Relaxed crystal structures

Ca6MgGa5 (Cmmm), relaxed in r2SCAN:
{"group": "Cmmm", "cell": {"a": 5.213, "b": 15.724, "c": 7.349}, "sites": [["Ca", "4k", 0, 0, 0.2634], ["Ca", "8n", 0, 0.3277, 0.2518], ["Mg", "2b", 0.5, 0, 0], ["Ga", "2c", 0.5, 0, 0.5], ["Ga", "4i", 0, 0.1541, 0], ["Ga", "4j", 0, 0.1649, 0.5]]}

Ca3Mg4Si4 (Immm), relaxed in r2SCAN:
{"group": "Immm", "cell": {"a": 14.841, "b": 7.244, "c": 4.481}, "sites": [["Ca", "2d", 0.5, 0, 0.5], ["Ca", "4e", 0.1149, 0, 0], ["Mg", "8n", 0.3285, 0.2024, 0], ["Si", "4f", 0.216, 0.5, 0], ["Si", "4h", 0, 0.1711, 0.5]]}

Ca3MgSb3 (R3c), relaxed in r2SCAN:
{"group": "R3c", "cell": {"a": 13.113, "c": 8.121}, "sites": [["Ca", "18b", 0.8814, 0.2666, 0.618], ["Mg", "6a", 0, 0, 0.1477], ["Sb", "18b", 0.8407, 0.041, 0.4213]]}

Ca2MgSi2 (P4/mbm), relaxed in r2SCAN:
{"group": "P4/mbm", "cell": {"a": 7.239, "c": 4.483}, "sites": [["Ca", "4h", 0.1745, 0.6745, 0.5], ["Mg", "2a", 0, 0, 0], ["Si", "4g", 0.3835, 0.8835, 0]]}

Ca3MgAl8 (P-4m2), relaxed in r2SCAN:
{"group": "P-4m2", "cell": {"a": 5.587, "c": 7.893}, "sites": [["Mg", "1a", 0, 0, 0], ["Ca", "1c", 0.5, 0.5, 0.5], ["Ca", "2g", 0, 0.5, 0.2438], ["Al", "4j", 0.2502, 0, 0.3726], ["Al", "4k", 0.2513, 0.5, 0.876]]}

CaMgSi (P-62m), relaxed in r2SCAN:
{"group": "P-62m", "cell": {"a": 7.274, "c": 4.453}, "sites": [["Ca", "3g", 0.5766, 0, 0.5], ["Mg", "3f", 0.2514, 0, 0], ["Si", "2c", "1/3", "2/3", 0], ["Si", "1b", 0, 0, 0.5]]}

CaMgSi (P63/mmc), relaxed in r2SCAN:
{"group": "P6_3/mmc", "cell": {"a": 4.584, "c": 7.564}, "sites": [["Ca", "2a", 0, 0, 0], ["Mg", "2c", "1/3", "2/3", 0.25], ["Si", "2d", "1/3", "2/3", 0.75]]}

Ca9Mg4Sb9 (Pbam), relaxed in r2SCAN:
{"group": "Pbam", "cell": {"a": 22.506, "b": 12.548, "c": 4.638}, "sites": [["Ca", "2a", 0, 0, 0], ["Ca", "4h", 0.1354, 0.1425, 0.5], ["Ca", "4h", 0.0931, 0.4549, 0.5], ["Ca", "4g", 0.3964, 0.2329, 0], ["Ca", "4h", 0.262, 0.3878, 0.5], ["Mg", "4g", 0.044, 0.2842, 0], ["Mg", "4g", 0.243, 0.1278, 0], ["Sb", "2c", 0, 0.5, 0], ["Sb", "4h", 0.4958, 0.3119, 0.5], ["Sb", "4g", 0.1675, 0.3202, 0], ["Sb", "4h", 0.3111, 0.1385, 0.5], ["Sb", "4g", 0.3504, 0.472, 0]]}

Ca5Mg4Si4 (I4/m), relaxed in r2SCAN:
{"group": "I4/m", "cell": {"a": 11.863, "c": 4.463}, "sites": [["Ca", "2a", 0, 0, 0], ["Ca", "8h", 0.3736, 0.3012, 0], ["Mg", "8h", 0.5845, 0.1097, 0], ["Si", "8h", 0.2626, 0.061, 0]]}

Ca5Mg4Ge4 (I4/m), relaxed in r2SCAN:
{"group": "I4/m", "cell": {"a": 11.911, "c": 4.48}, "sites": [["Ca", "2a", 0, 0, 0], ["Ca", "8h", 0.3736, 0.3015, 0], ["Mg", "8h", 0.5842, 0.109, 0], ["Ge", "8h", 0.2614, 0.0617, 0]]}
